Relaxed point defects in Mn2FeGe5 (P-4n2)

Each is one defect in a periodic cell, named by the atoms that it adds and removes. Nearby atoms may have rearranged, and its site needn't be the most stable one. Unless it was free, the lattice is the bulk crystal's, which may come from another functional.

Co in place of one Mn atom (CoFe16Ge80Mn31, net moment 2 μB), relaxed in r2SCAN:
128
Lattice="11.5069 0 0 11.5069 11.5069 0 23.0138 0 13.9873" pbc="T T T"
Co 0 -0.001 0.001
Mn 5.756 0.001 0.007
Mn 5.756 5.754 0.002
Ge 12.802 1.935 0.701
Ge 7.087 1.952 0.712
Ge 10.187 3.796 0.711
Ge 15.936 3.798 0.714
Ge 12.831 7.711 0.71
Ge 18.591 7.709 0.714
Ge 15.934 9.557 0.713
Ge 21.725 9.573 0.707
Fe 2.884 0.002 1.215
Fe 8.629 0.001 1.215
Fe 8.634 5.754 1.21
Fe 14.384 5.754 1.21
Ge 4.818 1.136 2.105
Ge 10.563 1.116 2.095
Ge 12.447 4.63 2.103
Ge 18.204 4.626 2.108
Ge 10.571 6.878 2.103
Ge 16.321 6.884 2.107
Ge 18.201 10.373 2.105
Ge 23.962 10.396 2.097
Mn 8.63 2.876 2.373
Mn 14.38 2.868 2.368
Mn 14.387 8.634 2.371
Mn 20.145 8.64 2.369
Ge 7.608 1.016 3.496
Ge 13.382 1.012 3.496
Mn 11.512 2.87 3.475
Mn 17.259 2.881 3.502
Ge 15.396 4.741 3.493
Ge 21.153 4.74 3.491
Ge 13.373 6.769 3.489
Ge 19.128 6.77 3.495
Mn 17.265 8.629 3.502
Mn 23.012 8.64 3.473
Ge 21.142 10.499 3.497
Ge 26.916 10.494 3.496
Mn 11.509 0.002 4.601
Mn 17.262 0.001 4.628
Mn 17.262 5.754 4.616
Mn 23.016 5.755 4.611
Ge 15.515 1.934 4.891
Ge 21.268 1.936 4.875
Ge 13.254 3.817 4.88
Ge 19.014 3.821 4.884
Ge 21.273 7.692 4.881
Ge 27.017 7.689 4.884
Ge 19.009 9.576 4.891
Ge 24.763 9.572 4.875
Fe 14.383 -0.001 5.786
Fe 20.141 0.003 5.787
Fe 20.14 5.757 5.78
Fe 25.892 5.752 5.779
Ge 12.431 1.552 6.276
Ge 18.188 1.562 6.278
Ge 16.338 4.198 6.273
Ge 22.093 4.203 6.274
Ge 18.186 7.311 6.274
Ge 23.939 7.305 6.275
Ge 27.843 9.948 6.278
Ge 22.094 9.959 6.277
Mn 14.383 2.872 6.996
Mn 20.145 2.876 6.994
Mn 25.886 8.634 6.995
Mn 31.648 8.638 6.996
Ge 15.715 0.924 7.712
Ge 21.468 0.923 7.713
Ge 18.815 4.831 7.712
Ge 24.572 4.829 7.707
Ge 21.457 6.681 7.71
Ge 27.216 6.678 7.712
Ge 24.561 10.586 7.711
Ge 30.316 10.585 7.713
Fe 17.265 2.877 8.21
Fe 23.018 2.875 8.205
Fe 23.013 8.633 8.205
Fe 28.766 8.632 8.211
Ge 19.2 1.743 9.107
Ge 24.952 1.746 9.113
Ge 21.083 4.011 9.095
Ge 26.835 4.007 9.102
Ge 24.948 7.498 9.096
Ge 30.703 7.504 9.103
Ge 26.831 9.767 9.107
Ge 32.586 9.763 9.114
Mn 17.262 0.001 9.382
Mn 23.016 0.001 9.392
Mn 23.016 5.755 9.363
Mn 28.769 5.755 9.375
Mn 20.147 0.006 10.518
Ge 22.004 1.877 10.49
Ge 27.753 1.868 10.497
Ge 24.032 3.9 10.492
Ge 29.785 3.887 10.493
Mn 25.896 5.758 10.491
Mn 31.643 5.752 10.49
Ge 27.753 7.622 10.494
Ge 33.506 7.609 10.492
Ge 29.785 9.643 10.498
Ge 35.535 9.633 10.492
Mn 37.392 11.504 10.519
Mn 25.891 2.88 11.62
Mn 31.655 2.873 11.622
Mn 31.647 8.628 11.619
Mn 37.391 8.636 11.624
Ge 24.125 0.947 11.889
Ge 29.89 0.938 11.885
Ge 27.643 4.813 11.881
Ge 33.39 4.814 11.882
Ge 29.895 6.696 11.88
Ge 35.655 6.693 11.883
Ge 33.41 10.559 11.892
Ge 39.155 10.569 11.885
Fe 28.771 2.876 12.78
Fe 34.522 2.881 12.776
Fe 34.522 8.626 12.776
Fe 40.276 8.632 12.78
Ge 26.813 1.32 13.276
Ge 32.588 1.287 13.281
Ge 30.725 4.43 13.273
Ge 36.474 4.43 13.273
Ge 32.572 7.079 13.273
Ge 38.322 7.078 13.274
Ge 36.455 10.219 13.284
Ge 42.235 10.187 13.278
Mn 34.523 5.753 13.983

Co in place of one Fe atom (CoFe15Ge80Mn32, net moment 1 μB), relaxed in r2SCAN:
128
Lattice="11.5069 0 0 11.5069 11.5069 0 23.0138 0 13.9873" pbc="T T T"
Ge 7.065 1.955 0.725
Ge 12.825 1.955 0.718
Ge 10.192 3.8 0.716
Ge 15.953 3.801 0.726
Ge 12.817 7.706 0.733
Ge 18.573 7.709 0.726
Ge 15.952 9.554 0.726
Ge 21.707 9.557 0.732
Fe 2.877 0.001 1.203
Fe 8.634 0.005 1.203
Fe 8.634 5.755 1.202
Fe 14.384 5.751 1.204
Ge 4.81 1.116 2.113
Ge 10.567 1.127 2.11
Ge 12.45 4.629 2.111
Ge 18.209 4.639 2.112
Ge 10.564 6.869 2.12
Ge 16.318 6.872 2.113
Ge 18.207 10.391 2.113
Ge 23.96 10.394 2.12
Mn 8.634 2.879 2.368
Mn 14.384 2.877 2.369
Mn 14.386 8.628 2.372
Mn 20.139 8.635 2.372
Ge 7.623 1.02 3.499
Ge 13.379 1.019 3.504
Mn 11.509 2.877 3.503
Mn 17.262 2.878 3.476
Ge 15.395 4.737 3.498
Ge 21.146 4.736 3.504
Ge 13.374 6.767 3.504
Ge 19.135 6.774 3.503
Mn 17.262 8.631 3.487
Mn 23.016 8.632 3.486
Ge 21.151 10.495 3.504
Ge 26.896 10.489 3.504
Mn 11.511 0.007 4.617
Mn 17.262 0 4.604
Mn 23.014 5.749 4.616
Mn 17.263 5.756 4.604
Ge 15.529 1.938 4.892
Ge 21.263 1.941 4.886
Ge 13.262 3.816 4.885
Ge 18.995 3.818 4.892
Ge 21.281 7.689 4.899
Ge 27.023 7.69 4.888
Ge 19.009 9.573 4.887
Ge 24.75 9.574 4.9
Fe 14.385 0.005 5.785
Fe 20.143 0.008 5.781
Fe 25.888 5.748 5.782
Fe 20.139 5.751 5.784
Ge 18.18 1.535 6.289
Ge 12.421 1.569 6.292
Ge 16.345 4.219 6.288
Ge 22.102 4.19 6.293
Ge 18.185 7.298 6.277
Ge 23.934 7.29 6.292
Ge 22.098 9.974 6.293
Ge 27.847 9.965 6.278
Mn 14.399 2.878 6.985
Mn 20.125 2.879 6.984
Mn 20.141 8.634 6.99
Mn 25.891 8.629 6.99
Ge 15.692 0.927 7.723
Ge 21.475 0.948 7.723
Ge 18.832 4.829 7.723
Ge 24.556 4.809 7.723
Ge 21.445 6.676 7.73
Ge 27.203 6.675 7.721
Ge 24.586 10.586 7.729
Ge 30.335 10.587 7.721
Fe 17.262 2.878 8.204
Co 23.014 2.878 8.183
Fe 23.016 8.63 8.204
Fe 28.769 8.631 8.193
Ge 19.204 1.765 9.104
Ge 24.927 1.78 9.088
Ge 21.103 3.976 9.088
Ge 26.828 3.99 9.105
Ge 24.948 7.506 9.103
Ge 30.701 7.516 9.107
Ge 26.838 9.746 9.106
Ge 32.59 9.756 9.102
Mn 17.262 0.004 9.364
Mn 23.025 5.771 9.372
Mn 28.77 5.751 9.365
Mn 34.513 11.49 9.371
Mn 20.139 0 10.484
Mn 25.883 0.005 10.463
Ge 22.021 1.86 10.488
Ge 27.759 1.865 10.491
Ge 24.011 3.895 10.491
Ge 29.778 3.889 10.491
Mn 25.893 5.755 10.484
Mn 31.656 5.75 10.464
Ge 27.765 7.613 10.495
Ge 33.511 7.624 10.494
Ge 29.773 9.649 10.496
Ge 35.535 9.638 10.494
Mn 25.886 2.878 11.593
Mn 31.653 2.877 11.592
Mn 31.642 8.63 11.603
Mn 37.404 8.632 11.603
Ge 24.153 0.938 11.883
Ge 29.899 0.943 11.878
Ge 27.639 4.813 11.879
Ge 33.386 4.818 11.882
Ge 29.911 6.693 11.881
Ge 35.653 6.702 11.88
Ge 33.394 10.561 11.879
Ge 39.134 10.57 11.881
Fe 28.769 2.878 12.773
Fe 34.523 2.878 12.767
Fe 34.523 8.631 12.784
Fe 40.276 8.632 12.77
Ge 26.812 1.34 13.272
Ge 32.567 1.325 13.262
Ge 30.727 4.417 13.271
Ge 36.479 4.43 13.263
Ge 32.569 7.098 13.284
Ge 38.321 7.084 13.273
Ge 36.477 10.164 13.285
Ge 42.231 10.18 13.272
Mn 23.018 0.002 13.983
Mn 28.766 0.002 13.98
Mn 28.773 5.754 13.98
Mn 34.521 5.753 13.983

Co in place of one Ge atom (CoFe16Ge79Mn32, net moment 4.8 μB), relaxed in r2SCAN:
128
Lattice="11.5069 0 0 11.5069 11.5069 0 23.0138 0 13.9873" pbc="T T T"
Ge 7.03 1.949 0.732
Ge 12.785 1.934 0.746
Ge 10.225 3.814 0.733
Ge 15.962 3.807 0.714
Ge 12.8 7.712 0.732
Ge 18.535 7.706 0.746
Ge 15.984 9.544 0.738
Ge 21.759 9.544 0.758
Fe 8.63 5.755 1.202
Fe 14.379 5.756 1.192
Fe 14.401 11.491 1.172
Fe 20.146 11.499 1.196
Ge 4.805 1.108 2.112
Ge 10.555 1.108 2.121
Ge 12.473 4.634 2.138
Ge 18.199 4.648 2.114
Ge 10.568 6.838 2.129
Ge 16.309 6.814 2.148
Ge 18.209 10.425 2.137
Ge 23.992 10.437 2.146
Mn 14.39 2.849 2.325
Mn 8.63 2.882 2.327
Mn 14.391 8.615 2.359
Mn 20.143 8.613 2.352
Mn 17.261 8.622 3.447
Ge 7.683 1.037 3.54
Mn 11.516 2.864 3.459
Mn 17.283 2.867 3.464
Ge 21.151 4.693 3.532
Ge 13.39 6.754 3.509
Ge 19.133 6.764 3.497
Mn 23.008 8.636 3.459
Ge 21.113 10.486 3.483
Ge 26.899 10.499 3.475
Ge 15.344 4.67 3.567
Ge 13.388 1.106 3.698
Mn 17.262 5.736 4.579
Mn 23.01 5.757 4.609
Mn 23.043 11.406 4.621
Mn 28.793 11.499 4.578
Ge 24.827 9.486 4.825
Ge 15.587 1.931 4.92
Ge 19.012 3.805 4.89
Ge 21.274 7.655 4.866
Ge 27.061 7.662 4.901
Ge 18.98 9.545 4.894
Ge 21.444 1.918 5.031
Ge 13.076 3.77 5.07
Fe 25.965 11.456 5.692
Fe 31.648 11.495 5.74
Fe 20.138 5.748 5.789
Fe 25.887 5.719 5.776
Ge 22.057 9.85 6.204
Ge 18.207 1.531 6.279
Co 12.312 1.59 6.324
Ge 16.38 4.252 6.309
Ge 18.172 7.245 6.31
Ge 23.94 7.254 6.319
Ge 27.862 9.949 6.251
Ge 22.123 4.301 6.41
Mn 14.43 2.885 6.986
Mn 20.154 2.896 6.986
Mn 20.112 8.62 6.982
Mn 25.889 8.639 6.966
Ge 24.423 10.672 7.406
Ge 21.534 0.978 7.604
Ge 15.703 0.901 7.682
Ge 30.354 10.587 7.711
Ge 18.859 4.838 7.754
Ge 24.663 4.848 7.815
Ge 21.407 6.7 7.771
Ge 27.154 6.68 7.755
Fe 17.275 2.88 8.187
Fe 23.009 8.644 8.175
Fe 28.759 8.637 8.189
Fe 22.988 2.998 8.32
Ge 24.893 1.681 8.921
Ge 26.799 9.794 9.042
Ge 19.217 1.764 9.098
Ge 24.944 7.583 9.127
Ge 30.691 7.556 9.136
Ge 32.602 9.794 9.068
Mn 23.014 0.028 9.249
Ge 21.041 3.983 9.178
Ge 26.852 3.952 9.162
Mn 17.274 0.008 9.331
Mn 23.012 5.782 9.375
Mn 28.768 5.764 9.358
Mn 25.888 5.771 10.434
Mn 20.137 0.004 10.481
Mn 25.892 0.037 10.452
Ge 22.022 1.847 10.494
Ge 27.77 1.84 10.504
Ge 24.008 3.862 10.477
Ge 29.76 3.896 10.509
Mn 31.635 5.779 10.477
Ge 27.759 7.646 10.477
Ge 33.523 7.651 10.497
Ge 29.764 9.674 10.506
Ge 35.526 9.715 10.475
Mn 25.908 2.899 11.613
Mn 31.645 2.881 11.6
Mn 31.635 8.633 11.596
Mn 37.383 8.64 11.585
Ge 29.922 0.946 11.901
Ge 24.173 0.963 11.887
Ge 27.614 4.839 11.889
Ge 33.391 4.834 11.879
Ge 29.895 6.694 11.889
Ge 35.657 6.687 11.871
Ge 33.342 10.559 11.918
Ge 39.114 10.566 11.873
Fe 28.762 2.884 12.755
Fe 34.517 2.883 12.768
Fe 34.526 8.639 12.755
Fe 40.271 8.635 12.765
Ge 26.822 1.334 13.277
Ge 32.568 1.355 13.293
Ge 30.726 4.412 13.289
Ge 36.467 4.41 13.304
Ge 32.558 7.101 13.283
Ge 38.313 7.115 13.289
Ge 42.233 10.149 13.299
Ge 36.477 10.163 13.28
Mn 23.018 -0.001 13.972
Mn 28.764 5.757 13.974
Mn 34.523 5.761 13.977
Mn 40.28 11.501 13.97

Nb in place of one Mn atom (Fe16Ge80Mn31Nb, net moment 1.2 μB), relaxed in r2SCAN:
128
Lattice="11.5069 0 0 11.5069 11.5069 0 23.0138 0 13.9873" pbc="T T T"
Mn 5.753 0 0
Mn 5.753 5.753 -0.001
Mn 11.507 5.753 0.006
Ge 7.109 1.959 0.686
Ge 12.805 1.952 0.74
Ge 10.174 3.79 0.709
Ge 15.93 3.803 0.69
Ge 12.84 7.717 0.709
Ge 18.591 7.704 0.69
Ge 15.905 9.548 0.686
Ge 21.716 9.555 0.74
Fe 2.903 0.001 1.183
Fe 8.604 -0.001 1.183
Fe 8.632 5.751 1.219
Fe 14.382 5.756 1.219
Ge 10.574 1.07 2.142
Ge 4.822 1.158 2.076
Ge 12.432 4.625 2.1
Ge 18.205 4.608 2.089
Ge 10.582 6.882 2.1
Ge 16.315 6.899 2.089
Ge 18.192 10.349 2.076
Ge 23.947 10.437 2.142
Mn 8.642 2.879 2.395
Mn 14.388 2.915 2.362
Mn 14.372 8.628 2.395
Mn 20.133 8.592 2.362
Ge 7.578 1.015 3.472
Ge 13.516 1.022 3.466
Mn 11.519 2.86 3.532
Mn 17.257 2.887 3.495
Ge 15.426 4.754 3.488
Ge 21.127 4.767 3.505
Ge 13.394 6.74 3.505
Ge 19.095 6.753 3.488
Mn 17.264 8.62 3.495
Mn 23.001 8.647 3.532
Ge 21.005 10.485 3.466
Ge 26.942 10.491 3.472
Nb 11.507 0 4.594
Mn 17.26 0 4.638
Mn 17.26 5.753 4.641
Mn 23.014 5.753 4.613
Ge 15.547 1.945 4.922
Ge 21.166 1.998 4.861
Ge 13.302 3.844 4.876
Ge 18.985 3.831 4.904
Ge 21.219 7.663 4.876
Ge 27.042 7.675 4.904
Ge 24.861 9.509 4.861
Ge 18.973 9.562 4.922
Fe 20.108 0.004 5.771
Fe 20.128 5.75 5.808
Fe 25.9 5.757 5.808
Fe 25.919 11.502 5.771
Ge 18.191 1.552 6.294
Ge 12.45 1.678 6.295
Ge 16.348 4.219 6.308
Ge 22.096 4.191 6.273
Ge 18.173 7.288 6.308
Ge 23.932 7.316 6.273
Ge 22.071 9.829 6.295
Ge 27.837 9.955 6.294
Mn 20.132 2.886 7.007
Mn 25.916 2.898 7.013
Mn 25.896 8.621 7.007
Mn 31.619 8.609 7.013
Ge 21.559 0.931 7.592
Ge 24.469 10.576 7.592
Ge 15.703 0.919 7.718
Ge 18.821 4.833 7.746
Ge 24.575 4.848 7.732
Ge 21.453 6.659 7.732
Ge 27.207 6.674 7.746
Ge 30.324 10.588 7.718
Fe 17.263 2.877 8.222
Fe 23.03 2.917 8.241
Fe 22.998 8.59 8.241
Fe 28.764 8.63 8.222
Ge 19.218 1.723 9.085
Ge 24.946 1.721 9.081
Ge 21.077 4.002 9.115
Ge 26.827 3.998 9.125
Ge 24.95 7.505 9.115
Ge 30.707 7.509 9.125
Ge 26.81 9.784 9.085
Ge 32.588 9.786 9.081
Mn 17.26 0 9.385
Mn 23.014 0 9.353
Mn 23.014 5.753 9.397
Mn 28.767 5.753 9.397
Mn 25.895 0.008 10.517
Ge 21.989 1.858 10.472
Ge 27.755 1.868 10.495
Ge 24.027 3.869 10.484
Ge 29.785 3.866 10.483
Mn 31.642 5.749 10.503
Mn 25.893 5.758 10.503
Ge 27.75 7.641 10.483
Ge 33.508 7.638 10.484
Ge 29.779 9.638 10.495
Ge 35.546 9.649 10.472
Mn 31.64 11.499 10.517
Mn 25.897 2.887 11.617
Mn 31.648 2.878 11.621
Mn 31.637 8.62 11.617
Mn 37.393 8.629 11.621
Ge 29.884 0.943 11.87
Ge 24.131 0.953 11.876
Ge 27.657 4.814 11.867
Ge 33.409 4.815 11.873
Ge 29.877 6.693 11.867
Ge 35.633 6.692 11.873
Ge 33.403 10.554 11.876
Ge 39.157 10.564 11.87
Fe 28.771 2.879 12.776
Fe 34.516 2.876 12.781
Fe 34.526 8.631 12.781
Fe 40.27 8.628 12.776
Ge 30.727 4.458 13.249
Ge 38.315 7.049 13.249
Ge 26.804 1.307 13.254
Ge 32.567 1.304 13.256
Ge 36.47 4.432 13.271
Ge 32.572 7.075 13.271
Ge 36.474 10.202 13.256
Ge 42.238 10.2 13.254
Mn 23.014 0 13.98

Nb in place of one Fe atom (Fe15Ge80Mn32Nb, net moment 3 μB), relaxed in r2SCAN:
128
Lattice="11.5069 0 0 11.5069 11.5069 0 23.0138 0 13.9873" pbc="T T T"
Ge 6.956 1.942 0.771
Ge 12.704 1.937 0.783
Ge 10.313 3.819 0.783
Ge 16.061 3.814 0.771
Ge 12.705 7.709 0.781
Ge 18.467 7.701 0.779
Ge 16.058 9.561 0.779
Ge 21.82 9.554 0.782
Fe 8.628 5.763 1.147
Fe 14.385 5.763 1.147
Fe 14.389 11.5 1.147
Fe 20.139 11.5 1.146
Ge 4.786 1.042 2.143
Ge 18.232 4.713 2.142
Ge 10.522 1.044 2.167
Mn 8.624 2.883 2.242
Mn 14.394 2.873 2.242
Ge 12.495 4.712 2.166
Ge 10.538 6.781 2.158
Ge 16.291 6.783 2.159
Ge 18.234 10.48 2.16
Ge 23.987 10.482 2.159
Mn 14.389 8.629 2.27
Mn 20.135 8.634 2.27
Mn 23.016 8.631 3.347
Mn 11.509 2.878 3.359
Mn 17.263 2.877 3.358
Mn 17.262 8.631 3.368
Ge 13.416 6.834 3.527
Ge 19.18 6.819 3.519
Ge 21.109 10.428 3.527
Ge 26.851 10.444 3.519
Ge 7.691 1.097 3.553
Ge 13.418 1.107 3.553
Ge 21.107 4.648 3.553
Ge 15.327 4.659 3.552
Mn 17.267 0.001 4.522
Mn 17.258 5.755 4.522
Mn 22.991 5.799 4.487
Mn 23.041 11.463 4.487
Ge 15.607 1.955 4.907
Ge 18.918 3.802 4.907
Ge 21.362 7.724 4.91
Ge 27.102 7.706 4.89
Ge 24.669 9.538 4.91
Ge 18.929 9.556 4.891
Ge 21.478 1.933 5.036
Ge 13.05 3.822 5.032
Fe 20.114 5.777 5.703
Fe 25.904 5.764 5.714
Fe 25.919 11.485 5.702
Fe 31.634 11.498 5.714
Ge 12.442 1.285 6.335
Ge 18.179 1.451 6.309
Ge 16.346 4.305 6.31
Ge 22.085 4.469 6.334
Ge 18.167 7.228 6.297
Ge 27.865 10.035 6.297
Ge 22.108 10.093 6.35
Ge 23.924 7.17 6.35
Mn 14.416 2.875 6.931
Mn 20.11 2.881 6.932
Mn 20.133 8.636 6.92
Mn 25.899 8.626 6.919
Ge 15.643 0.919 7.724
Ge 18.883 4.838 7.725
Ge 27.132 6.694 7.744
Ge 30.406 10.569 7.744
Ge 21.238 0.873 7.788
Ge 24.791 4.88 7.786
Ge 21.306 6.711 7.771
Ge 24.727 10.551 7.771
Fe 17.263 2.878 8.123
Fe 23.016 8.632 8.148
Fe 28.769 8.631 8.119
Nb 23.015 2.877 8.153
Ge 24.948 7.616 9.137
Ge 30.653 7.592 9.143
Ge 32.589 9.645 9.138
Ge 26.886 9.67 9.144
Mn 23.027 0.021 9.235
Ge 19.132 1.822 9.156
Ge 25.065 1.797 9.168
Ge 26.899 3.934 9.155
Ge 20.968 3.959 9.169
Mn 23.007 5.737 9.236
Mn 28.771 5.767 9.281
Mn 28.768 11.496 9.28
Mn 25.883 5.761 10.36
Mn 31.638 5.791 10.404
Mn 31.655 11.501 10.359
Mn 37.406 11.471 10.404
Ge 22.042 1.856 10.53
Ge 23.989 3.901 10.529
Ge 27.793 7.549 10.545
Ge 33.576 7.557 10.546
Ge 29.744 9.713 10.545
Ge 35.468 9.705 10.545
Ge 27.807 1.778 10.554
Ge 29.731 3.977 10.554
Mn 31.646 8.627 11.525
Mn 37.399 8.635 11.525
Mn 25.922 2.881 11.569
Mn 31.615 2.875 11.569
Ge 24.219 0.932 11.911
Ge 30.006 0.916 11.937
Ge 27.532 4.84 11.937
Ge 33.319 4.824 11.911
Ge 29.983 6.684 11.935
Ge 35.764 6.676 11.941
Ge 33.28 10.586 11.942
Ge 39.061 10.578 11.935
Fe 28.769 2.878 12.72
Fe 34.523 2.878 12.744
Fe 34.522 8.631 12.715
Fe 40.276 8.631 12.727
Ge 32.561 7.176 13.322
Ge 36.484 10.087 13.322
Ge 26.808 1.439 13.358
Ge 32.563 1.455 13.368
Ge 30.731 4.316 13.357
Ge 36.482 4.302 13.367
Ge 38.307 7.216 13.354
Ge 42.245 10.045 13.354
Mn 23.01 -0.001 13.936
Mn 28.764 5.763 13.934
Mn 34.527 5.757 13.936
Mn 40.281 11.499 13.934

Nb in place of one Ge atom (Fe16Ge79Mn32Nb, net moment 1 μB), relaxed in r2SCAN:
128
Lattice="11.5069 0 0 11.5069 11.5069 0 23.0138 0 13.9873" pbc="T T T"
Ge 7.042 1.948 0.74
Ge 18.514 7.688 0.742
Ge 15.983 9.548 0.719
Ge 12.784 1.925 0.755
Ge 10.237 3.797 0.75
Ge 16 3.8 0.751
Ge 12.769 7.708 0.756
Ge 21.809 9.537 0.776
Fe 14.409 11.483 1.138
Fe 8.635 5.739 1.185
Fe 14.388 5.748 1.185
Fe 20.136 11.497 1.179
Ge 10.585 1.039 2.123
Ge 4.795 1.087 2.111
Ge 12.48 4.64 2.148
Ge 18.219 4.659 2.137
Ge 10.564 6.807 2.12
Ge 16.309 6.808 2.149
Ge 18.207 10.386 2.1
Ge 24.001 10.462 2.154
Mn 14.392 2.849 2.32
Mn 14.396 8.616 2.33
Mn 20.136 8.597 2.296
Mn 8.662 2.85 2.367
Mn 17.276 2.86 3.437
Mn 17.26 8.617 3.438
Mn 23.016 8.606 3.388
Ge 7.608 0.996 3.478
Mn 11.518 2.851 3.459
Ge 21.132 4.712 3.538
Ge 13.403 6.776 3.509
Ge 19.148 6.787 3.521
Ge 21.074 10.428 3.479
Ge 26.885 10.48 3.475
Ge 15.345 4.671 3.558
Ge 13.387 1.128 3.691
Mn 23.013 11.383 4.414
Mn 17.258 5.742 4.571
Mn 23.024 5.75 4.584
Mn 28.761 11.496 4.578
Ge 21.226 1.936 4.807
Ge 24.76 9.523 4.835
Ge 15.585 1.946 4.934
Ge 18.959 3.81 4.914
Ge 21.324 7.679 4.887
Ge 27.064 7.683 4.909
Ge 18.949 9.561 4.915
Ge 13.107 3.783 5.052
Fe 25.908 11.501 5.721
Fe 20.164 5.736 5.763
Fe 25.89 5.736 5.767
Fe 31.656 11.5 5.754
Ge 22.129 10.009 6.228
Nb 11.974 1.458 6.315
Ge 18.2 1.494 6.305
Ge 22.166 4.216 6.347
Ge 16.35 4.284 6.338
Ge 18.194 7.239 6.311
Ge 23.943 7.246 6.306
Ge 27.851 9.993 6.287
Mn 14.398 2.875 6.977
Mn 20.169 2.875 6.962
Mn 20.16 8.646 6.96
Mn 25.881 8.656 6.954
Ge 24.54 10.644 7.59
Ge 15.675 0.927 7.722
Ge 18.881 4.829 7.739
Ge 21.44 6.699 7.738
Ge 30.385 10.583 7.74
Ge 24.691 4.862 7.826
Ge 27.141 6.696 7.755
Ge 21.307 0.925 7.861
Fe 23.029 8.661 8.145
Fe 17.267 2.892 8.171
Fe 28.773 8.635 8.174
Fe 23.011 3.02 8.342
Ge 24.907 1.72 8.973
Ge 24.939 7.591 9.133
Ge 30.703 7.555 9.119
Ge 32.618 9.719 9.11
Ge 26.832 9.759 9.079
Ge 19.159 1.838 9.168
Ge 26.857 3.938 9.17
Ge 21.057 4.015 9.163
Mn 17.284 0.015 9.316
Mn 23.023 0.036 9.278
Mn 28.775 5.769 9.317
Mn 23.024 5.79 9.36
Mn 20.161 0.017 10.409
Mn 25.904 0.038 10.421
Mn 25.903 5.777 10.411
Ge 27.787 1.83 10.523
Ge 22.064 1.873 10.531
Ge 24.029 3.904 10.509
Ge 29.752 3.954 10.541
Mn 31.642 5.785 10.474
Ge 27.784 7.62 10.49
Ge 33.549 7.618 10.524
Ge 29.766 9.683 10.502
Ge 35.52 9.726 10.49
Mn 37.398 8.644 11.549
Mn 25.922 2.901 11.596
Mn 31.644 2.88 11.573
Mn 31.65 8.642 11.566
Ge 29.96 0.935 11.911
Ge 24.21 0.962 11.9
Ge 27.584 4.837 11.917
Ge 33.387 4.837 11.889
Ge 29.923 6.702 11.901
Ge 35.704 6.688 11.897
Ge 33.338 10.578 11.907
Ge 39.11 10.58 11.88
Fe 34.532 8.64 12.74
Fe 40.273 8.636 12.743
Fe 28.785 2.887 12.755
Fe 34.527 2.882 12.773
Ge 26.831 1.379 13.299
Ge 32.571 1.376 13.303
Ge 30.738 4.404 13.283
Ge 36.483 4.365 13.332
Ge 32.569 7.133 13.297
Ge 38.313 7.142 13.301
Ge 36.486 10.131 13.277
Ge 42.247 10.102 13.32
Mn 34.533 11.505 13.945
Mn 34.532 5.747 13.968
Mn 28.766 5.751 13.963
Mn 40.289 11.499 13.953
